Relaxed crystal structures

IrBeB3 (Pmn21), relaxed in PBEsol:
{"group": "Pmn2_1", "cell": {"a": 3.812, "b": 5.474, "c": 3.924}, "sites": [["Ir", "2a", 0, 0.2661, 0], ["Be", "2a", 0, 0.9005, 0.2735], ["B", "2a", 0, 0.8658, 0.7805], ["B", "4b", 0.2425, 0.6331, 1.0064]]}

LiBe2BO4 (Pc), relaxed in r2SCANh:
{"group": "Pn", "cell": {"a": 5.378, "b": 4.721, "c": 4.366, "beta": 90.14}, "sites": [["B", "2a", 0, 0.8352, 0], ["Be", "2a", 0.5003, 0.8479, -0.002], ["Be", "2a", 0.2497, 0.3197, -0.0028], ["Li", "2a", 0.7528, 0.3362, -0.0116], ["O", "2a", 0.9795, 0.8435, 0.3365], ["O", "2a", 0.5222, 0.8764, 0.3713], ["O", "2a", 0.2679, 0.2894, 0.3705], ["O", "2a", 0.7313, 0.3363, 0.4213]]}
